Relaxed structures: amorphous In47Ga30Sn23 oxide

A learned potential made each cell by melting and quenching, and DFT then relaxed it at 0 K.

A cell of the glass, with its volume free (Ga12In18O63Sn9), relaxed in r2SCAN+rVV10:
102
Lattice="10.8123 0 0 0 10.8123 0 0 0 10.8123" pbc="T T T"
In 4.634 9.899 0.078
In 6.679 6.385 0.4
O 10.265 3.319 0.524
Sn 8.26 3.513 0.5
O 4.569 4.989 0.501
O 1.113 0.177 0.759
O 9.587 10.466 0.839
O 2.925 8.907 0.876
O 8.144 7.779 1.205
In 7.671 9.822 1.199
O 4.525 1.005 1.268
O 2.578 3.358 1.687
O 6.748 3.037 1.785
O 8.264 5.144 1.763
O 5.736 9.333 1.79
O 2.733 6.384 1.909
O 0.311 8.322 1.889
In 2.549 1.198 1.967
In 0.535 3.709 2.24
Ga 4.24 5.356 2.301
O 5.764 6.448 2.302
In 9.577 6.809 2.34
Ga 10.805 10.616 2.371
Sn 2.241 8.201 2.672
Sn 5.719 1.585 2.844
O 7.336 0.352 2.901
O 0.487 1.556 2.942
O 0.323 5.598 2.911
Ga 5.714 8.102 3.094
Ga 7.685 4.014 3.271
O 1.818 10.138 3.289
O 9.379 3.272 3.375
O 3.779 1.511 3.835
O 4.004 8.2 3.767
O 9.711 9.97 3.751
O 4.439 4.471 3.865
O 6.606 2.771 4.246
O 7.1 8.396 4.324
O 1.369 3.522 4.386
O 9.546 6.949 4.491
O 7.246 5.284 4.585
O 1.53 7.568 4.571
Sn 7.883 10.325 4.676
Sn 10.472 2.37 4.765
In 0.651 5.523 5.046
In 2.573 0.139 5.053
In 10.586 8.629 5.124
In 3.241 3.242 5.246
Ga 5.558 4.971 5.291
Ga 7.831 6.897 5.294
O 6.239 0.345 5.472
In 3.475 7.421 5.606
O 8.927 1.267 5.695
O 0.735 0.975 5.782
O 2.899 5.359 5.856
O 10.175 3.987 6.022
O 5.526 6.67 6.096
In 7.102 2.289 6.181
O 8.86 9.468 6.223
O 5.065 3.484 6.329
O 3.434 9.514 6.251
O 3.422 1.372 6.623
O 0.512 9.274 6.911
O 8.461 6.737 7.012
Sn 10.274 0.263 7.243
O 0.891 6.127 7.216
In 5.082 10.67 7.162
O 7.244 4.006 7.468
O 1.89 3.483 7.625
O 6.126 8.936 7.645
Ga 10.806 3.786 7.754
Ga 2.65 5.372 7.769
O 3.316 7.375 7.773
O 6.329 1.487 8.011
In 8.171 8.587 8.124
In 2.244 9.211 8.096
Ga 5.527 3.642 8.213
Sn 5.325 7.158 8.196
O 10.187 2.106 8.265
O 4.59 5.255 8.405
Ga 8.109 5.367 8.388
Sn 2.62 1.622 8.457
O 8.889 10.554 8.621
O 1.064 0.194 8.679
Ga 0.047 6.728 8.715
O 9.917 5.052 8.884
O 3.735 10.598 8.948
O 7.13 6.874 9.128
O 4.256 2.721 9.249
Ga 7.457 0.765 9.272
O 9.713 7.976 9.421
O 1.422 7.888 9.587
O 2.183 5.306 9.705
O 7.226 4.582 10.028
O 4.906 7.727 10.147
O 1.85 2.304 10.164
O 6.621 10.275 10.236
In 10.616 1.479 10.331
O 8.401 1.762 10.435
Sn 3.163 3.773 10.607
In 3.057 6.972 10.698
In 0.16 9.116 10.734

A cell of the glass, with its volume free (Ga11In19O63Sn9), relaxed in r2SCAN+rVV10:
102
Lattice="10.8816 0 0 0 10.8816 0 0 0 10.8816" pbc="T T T"
O 7.699 0.384 0.062
O 4.588 0.062 0.181
In 2.262 0.478 0.195
O 9.71 2.058 0.346
In 7.43 3.733 0.612
O 6.989 5.962 0.616
In 3.707 3.204 0.741
O 5.829 2.342 1.049
Sn 4.908 6.065 1.006
O 1.224 7.458 1.195
O 2.887 9.556 1.267
O 9.69 9.685 1.287
O 0.155 4.529 1.39
Ga 10.341 7.973 1.365
O 6.772 8.939 1.415
Ga 4.894 9.528 1.477
O 3.2 5.078 1.574
Ga 1.525 5.705 1.772
O 1.002 0.921 1.945
In 9.763 0.728 1.989
O 4.464 7.728 2.061
O 8.459 3.661 2.398
O 3.664 2.047 2.466
In 7.254 7.276 2.621
O 7.623 0.95 2.693
Ga 5.658 1.46 2.739
O 9.357 7.135 2.677
O 5.969 5.534 2.867
Ga 10.158 4.123 2.997
O 5.018 10.592 3.033
In 2.33 8.835 3.113
Sn 2.034 1.696 3.534
O 1.053 5.925 3.533
O 0.619 3.122 3.813
O 9.901 0.18 4.059
In 7.36 4.034 4.132
O 0.493 8.647 4.157
O 5.89 2.454 4.314
O 2.109 10.72 4.261
Ga 8.213 0.871 4.388
O 6.315 7.933 4.358
O 9.481 5.055 4.472
Sn 10.394 6.898 4.48
O 3.579 4.886 4.552
In 4.851 6.458 4.66
O 3.485 8.217 4.776
In 5.209 9.591 4.821
O 8.618 2.518 5.062
In 1.649 4.564 5.12
O 2.683 2.444 5.368
O 8.718 7.492 5.383
Sn 0.426 10.392 5.353
O 7.266 10.539 5.446
O 6.319 5.097 5.58
In 4.542 3.44 5.715
O 0.851 6.504 6.079
Ga 8.224 9.08 6.187
O 4.597 10.844 6.333
O 0.361 1.265 6.405
O 9.932 9.589 6.626
Sn 9.774 2.657 6.693
In 7.62 6.245 6.703
In 2.563 7.717 6.742
O 0.48 3.95 6.789
O 4.291 6.641 6.929
O 1.737 9.711 6.878
In 6.391 0.869 7
O 6.752 8.356 7.041
O 5.782 2.789 7.27
O 8.599 4.217 7.263
O 8.394 1.369 7.547
In 1.903 2.463 7.541
O 3.28 4.062 7.467
Ga 3.303 10.539 7.642
In 0.122 5.784 7.984
O 9.157 6.789 8.126
Ga 7.108 3.661 8.184
In 0.091 9.27 8.43
O 6.596 5.459 8.542
Ga 5.765 8.932 8.519
O 3.901 8.988 8.492
O 1.303 7.537 8.568
O 2.897 1.072 8.665
In 4.321 5.413 8.653
O 10.529 2.359 8.781
O 6.154 10.773 8.8
O 9.304 10.123 9.31
Sn 8.944 1.22 9.492
O 1.047 4.953 9.588
O 7.184 2.509 9.667
O 6.927 8.122 9.715
Sn 8.077 6.339 9.801
O 1.3 9.898 9.984
O 8.969 4.547 10.226
O 4.031 6.876 10.212
In 2.482 8.219 10.319
Ga 6.022 1.003 10.413
Sn 0.063 3.53 10.491
O 4.968 4.424 10.514
O 9.337 7.611 10.732
O 1.939 2.547 10.752
Sn 8.143 9.324 10.847

A cell of the glass, with its volume free (Ga12In18O63Sn9), relaxed in r2SCAN+rVV10:
102
Lattice="10.91 0 0 0 10.91 0 0 0 10.91" pbc="T T T"
O 7.843 0.467 0.206
In 3.638 5.57 0.237
O 8.415 3.185 0.403
O 0.209 3.366 0.352
O 9.529 9.101 0.358
O 5.089 10.347 0.475
In 8.24 7.424 0.66
Sn 6.576 4.197 0.81
O 2.402 0.401 0.962
O 10.453 0.619 0.972
O 9.994 6.384 1.008
O 5.947 2.258 1.199
O 4.109 7.569 1.25
O 1.081 8.66 1.196
In 1.134 1.97 1.53
In 9.827 4.465 1.663
O 5.107 5.14 1.794
O 2.127 5.612 1.815
O 6.818 8.119 2.034
Sn 10.533 9.75 2.024
In 7.977 1.545 2.078
O 2.993 2.918 2.216
O 7.711 4.169 2.523
In 2.2 7.531 2.467
In 2.81 10.691 2.925
O 0.433 3.538 3.026
In 5.285 6.954 2.961
O 8.84 10.652 3.04
In 4.79 2.336 3.119
Ga 2.14 4.3 3.092
O 9.526 8.265 3.156
Ga 7.825 9.095 3.197
O 0.633 10.863 3.433
O 6.409 1.049 3.475
O 3.434 8.866 3.514
O 9.338 2.207 3.56
O 9.686 5.458 3.752
Ga 7.156 4.654 4.203
O 3.465 1.155 4.289
O 1.156 7.502 4.299
O 5.447 3.867 4.431
O 6.82 6.453 4.405
Ga 10.298 7.074 4.413
O 3.978 6.444 4.514
Sn 9.954 0.638 4.724
O 6.822 9.355 4.686
Sn 10.078 3.749 4.755
O 2.353 4.396 4.897
Ga 6.652 0.263 5.15
O 8.175 3.914 5.546
In 2.875 8.136 5.477
O 8.262 0.905 5.837
O 0.047 2.165 5.759
Sn 4.203 4.813 5.759
In 7.276 7.731 5.942
O 9.502 7.58 6.042
O 3.95 9.99 6.051
Ga 3.685 0.995 6.176
O 5.604 1.223 6.337
O 10.871 4.889 6.258
O 10.863 10.567 6.278
O 3.422 2.908 6.619
Ga 1.625 4.059 6.653
In 7.086 2.662 6.908
O 4.329 7.446 7.004
O 5.603 4.353 7.219
O 1.683 7.967 7.259
O 2.913 5.259 7.415
Ga 4.802 9.201 7.446
O 6.625 9.205 7.375
In 10.75 8.887 7.489
O 2.418 0.644 7.593
Sn 0.48 1.156 7.615
In 9.59 5.756 7.733
O 7.63 6.785 7.768
O 1.111 3.018 8.14
O 8.26 4.143 8.282
Ga 2.987 6.976 8.302
O 8.999 10.032 8.414
In 4.029 3.256 8.624
Ga 7.921 8.556 8.622
In 6.396 5.527 8.848
O 7.017 1.872 8.941
O 9.782 7.638 8.913
O 9.902 1.652 9.016
O 3.951 9.308 9.117
O 0.629 10.521 9.194
O 0.047 5.417 9.251
O 4.276 1.364 9.488
Ga 8.558 2.818 9.516
O 4.772 6.717 9.597
Ga 0.987 3.98 9.738
In 2.702 10.896 9.744
O 5.45 4.049 10.026
O 2.277 6.971 10.016
O 2.771 3.99 10.11
Sn 9.615 10.843 10.138
O 6.991 8.473 10.186
Sn 5.971 0.983 10.474
In 0.302 7.22 10.47
O 7.402 5.739 10.747
Sn 5.044 8.497 10.654

A cell of the glass, with its volume free (Ga12In18O63Sn9), relaxed in r2SCAN+rVV10:
102
Lattice="10.9634 0 0 0 10.9634 0 0 0 10.9634" pbc="T T T"
O 6.785 0.767 0.195
O 3.34 3.172 0.274
O 0.337 1.434 0.447
O 10.682 9.893 0.512
O 3.857 5.782 0.634
Ga 4.579 7.476 0.654
O 0.391 4.241 0.754
O 6.475 3.708 0.903
Sn 1.694 2.725 1.221
O 9.1 7.106 1.3
Ga 6.739 10.138 1.254
O 5.982 8.471 1.533
O 3.383 8.599 1.526
Sn 9.847 0.469 1.635
In 9.449 4.008 1.627
O 8.724 2.114 1.712
Ga 7.25 7.119 1.769
Sn 3.401 10.647 1.914
In 4.804 4.646 2.005
In 6.605 1.906 2.145
O 5.329 0.059 2.247
O 2.503 1.372 2.481
O 8.169 10.513 2.453
O 6.423 5.742 2.727
O 4.828 2.831 2.877
O 1.027 6.743 2.997
O 1.302 3.514 3.101
O 10.846 0.796 3.302
In 9.963 6.966 3.382
In 2.881 7.861 3.38
O 2.25 9.891 3.424
O 9.481 4.844 3.45
O 3.538 5.77 3.5
O 7.908 7.638 3.545
Ga 1.767 5.185 3.598
O 10.201 8.989 3.911
Ga 0.539 10.196 4.086
In 1.562 1.89 4.444
O 7.059 2.03 4.395
In 8.18 9.513 4.425
In 6.618 6.371 4.706
O 4.96 7.816 4.763
In 5.118 2.823 4.856
In 9.558 4.129 5.42
O 2.286 8.055 5.41
O 6.436 10.449 5.435
O 1.795 5.311 5.474
O 10.167 6.402 5.515
O 0.976 0.187 5.629
O 3.327 2.013 5.605
O 5.172 4.812 5.662
O 0.433 3.078 5.935
In 3.666 6.319 5.871
O 7.801 5.13 6.012
O 9.026 10.698 6.018
Ga 0.83 7.055 6.129
Sn 7.462 1.11 6.211
O 7.486 8.036 6.165
Sn 5.591 8.89 6.422
O 8.858 2.502 6.659
O 5.75 2.234 6.848
O 0.187 8.684 6.83
In 2.019 9.794 6.829
O 4.07 10.101 7.112
In 8.804 6.714 7.244
O 4.965 7.129 7.273
In 6.327 4.322 7.393
In 1.484 4.424 7.419
Ga 9.869 9.798 7.384
In 10.714 1.81 7.497
O 2.048 6.61 7.536
Sn 3.728 1.717 7.574
O 10.381 5.488 7.959
O 2.002 0.797 8.094
O 3.294 3.59 8.129
O 7.469 0.406 8.271
O 10.389 0.106 8.617
O 7.301 6 8.553
O 9.017 8.582 8.614
O 5.993 8.953 8.702
O 0.43 3.23 8.886
Ga 5.62 6.983 9.011
O 1.944 9.181 8.968
O 4.769 0.965 9.114
O 7.093 3.176 9.054
Ga 7.584 9.734 9.104
O 5.141 5.054 9.228
Ga 1.995 7.307 9.291
In 4.026 9.904 9.321
Ga 6.509 1.501 9.507
O 1.933 5.426 9.704
O 3.976 7.77 9.832
Sn 10.859 4.969 9.87
Ga 3.515 4.518 9.996
In 1.076 10.959 9.983
O 0.177 7.12 10.143
Sn 7.023 4.77 10.296
O 8.996 4.781 10.702
Sn 9.696 8.299 10.782
O 6.46 6.634 10.929
O 7.994 9.401 10.856
O 2.971 10.841 10.933

A cell of the glass, with its volume free (Ga12In18O63Sn9), relaxed in r2SCAN+rVV10:
102
Lattice="10.8687 0 0 0 10.8687 0 0 0 10.8687" pbc="T T T"
Ga 1.756 3.395 0.164
O 7.968 7.258 0.321
O 8.383 4.127 0.406
Sn 1.647 9.984 0.407
O 10.808 3.139 0.516
O 10.601 6.188 0.475
O 5.501 7.298 0.589
Ga 5.16 0.738 1.072
O 7.102 1.6 1.078
O 6.055 9.88 1.095
O 3.423 10.809 1.081
O 5.945 4.487 1.349
O 1.044 0.818 1.448
Sn 9.982 1.287 1.381
O 2.993 3.001 1.428
O 3.191 6.243 1.458
In 4.093 8.588 1.468
Ga 7.349 3.294 1.941
In 9.92 4.738 1.876
Ga 6.776 6.517 1.871
In 1.192 6.806 1.883
O 9.23 10.461 1.975
O 1.886 8.743 2.144
Ga 7.523 9.989 2.322
In 4.012 4.599 2.437
Ga 2.733 1.396 2.56
O 4.713 1.56 2.659
O 9.18 2.715 2.677
O 0.978 4.782 2.694
O 8.191 5.613 2.782
O 7.358 8.224 3.035
O 5.533 6.215 3.33
O 10.534 6.943 3.317
O 4.348 8.904 3.433
O 6.793 3.269 3.741
O 2.391 0.002 3.801
O 7.092 0.152 3.772
Ga 5.955 1.558 4.029
Sn 8.827 7.27 4.123
O 2.045 2.404 4.154
Sn 2.485 8.943 4.301
O 2.151 6.892 4.44
O 4.255 4.131 4.489
Ga 9.222 2.54 4.651
In 0.614 5.363 4.681
O 10.207 0.985 4.794
Sn 6.143 4.961 4.814
In 5.585 8.086 4.826
Ga 1.147 0.716 4.991
O 9.763 4.179 5.208
O 9.238 8.902 5.286
O 7.54 6.445 5.392
O 4.987 1.579 5.549
In 8.31 10.694 5.54
O 1.005 9.648 5.558
O 7.885 1.826 5.74
Sn 3.29 2.773 5.724
O 5.07 6.304 6.02
O 10.221 6.596 6.003
O 3.662 8.63 5.973
O 6.632 9.386 6.046
O 2.032 4.605 6.322
In 2.963 6.613 6.376
O 1.979 1.368 6.598
O 6.852 4.29 6.593
Sn 10.624 8.492 6.729
In 8.807 5.226 6.85
In 6.316 2.344 7.11
O 4.221 2.907 7.573
O 1.366 7.71 7.588
Ga 5.942 9.832 7.659
O 10.096 10.364 7.719
O 10.511 2.793 7.857
O 6.957 0.493 7.992
In 5.81 6.422 7.963
O 4.282 10.447 8.049
In 0.599 1.019 8.147
In 1.226 4.241 8.207
O 3.752 7.034 8.289
In 2.876 8.975 8.289
O 9.456 8.056 8.513
O 10.152 5.151 8.67
O 7.703 5.79 8.766
O 6.141 8.356 8.781
In 3.613 1.348 8.87
O 7.446 2.849 9.042
O 4.949 5.066 9.347
O 1.909 10.684 9.288
O 1.903 2.452 9.386
Ga 9.598 9.729 9.445
In 9.52 3.264 9.624
Sn 7.301 1.008 9.945
Sn 9.356 6.619 9.871
O 1.934 4.973 10.032
O 7.88 9.944 10.123
O 9.421 1.155 10.222
O 5.259 1.344 10.183
In 6.604 4.424 10.186
In 3.524 6.312 10.243
O 2.925 8.457 10.506
Ga 6.702 8.51 10.549
O 10.792 9.232 10.709

A cell of the glass, with its volume free (Ga11In19O63Sn9), relaxed in r2SCAN+rVV10:
102
Lattice="10.922 0 0 0 10.922 0 0 0 10.922" pbc="T T T"
O 7.034 10.498 -0.001
Ga 10.336 6.808 0.074
O 3.595 7.566 0.08
O 8.861 2.801 0.342
O 3.148 4.864 0.438
In 1.352 3.757 0.556
In 5.187 9.012 0.559
O 1.876 10.179 0.69
O 7.744 5.675 0.843
In 8.376 9.047 0.879
Ga 6.106 1.103 0.968
O 10.645 5.138 0.996
In 3.049 0.889 1.22
O 0.33 1.943 1.239
Ga 8.977 4.396 1.317
O 9.593 10.671 1.271
O 4.805 10.826 1.467
Ga 9.174 1.501 1.731
O 5.126 2.794 1.654
O 9.823 7.703 1.677
Sn 3.25 6.491 1.789
O 6.742 8.264 1.962
O 7.393 1.277 2.271
O 2.548 2.678 2.321
O 1.676 7.781 2.382
O 4.894 5.398 2.462
O 4.161 8.25 2.574
In 6.922 5.995 2.663
O 2.22 5.153 2.898
O 8.336 4.323 3.08
Ga 10.899 7.58 3.083
Ga 2.6 9.202 3.133
O 2.388 0.13 3.205
Sn 4.042 3.702 3.259
In 0.957 1.859 3.443
O 9.764 1.492 3.541
In 5.792 8.731 3.971
O 5.201 10.65 4.126
In 6.652 1.106 4.176
O 10.903 9.071 4.25
O 10.788 6.307 4.412
O 6.407 6.814 4.424
O 4.807 2.239 4.457
O 0.24 3.562 4.553
Sn 1.529 5.201 4.81
O 7.702 9.97 4.809
In 9.647 10.676 4.761
In 9.043 3.46 4.884
O 3.223 9.338 4.911
Sn 3.595 0.522 5.031
O 3.519 4.587 5.038
O 2.082 1.799 5.256
O 7.584 2.143 5.615
O 1.944 7.021 5.673
O 8.948 7.43 5.768
O 7.525 4.808 6.034
Sn 10.914 7.891 5.999
O 10.532 1.072 6.112
Ga 6.297 6.403 6.22
O 5.77 8.4 6.285
Ga 2.797 8.455 6.43
Ga 0.757 2.613 6.474
Sn 7.779 8.874 6.647
O 1.601 4.292 6.705
O 1.208 9.345 6.822
O 4.055 0.071 6.95
O 9.629 9.637 6.868
In 6.394 3.283 6.995
O 9.959 3.579 7.039
Ga 3.51 4.394 6.974
O 5.086 5.463 7.194
In 9.063 5.694 7.19
O 10.919 6.528 7.524
O 4.435 2.875 7.623
O 7.413 7.019 7.724
Sn 0.102 10.861 7.714
O 7.011 10.278 7.888
O 1.406 1.483 7.991
O 3.411 8.101 8.118
In 5.101 9.473 8.138
O 7.678 2.643 8.484
In 3.421 1.255 8.602
O 2.884 5.203 8.607
Ga 1.085 5.534 8.68
Sn 9.541 3.188 9.084
O 9.783 1.078 9.212
O 8.929 5.106 9.23
In 4.35 6.473 9.194
In 7.536 0.767 9.287
O 0.441 9.808 9.362
O 0.487 3.914 9.508
O 5.843 7.988 9.709
O 3.87 10.316 9.654
In 7.374 6.431 9.829
O 5.672 5.028 9.945
In 2.184 8.814 9.942
O 1.018 6.907 10.078
O 5.746 1.851 10.197
O 8.948 7.802 10.192
O 3.017 2.292 10.469
Sn 4.668 3.546 10.764
In 0.17 0.236 10.887
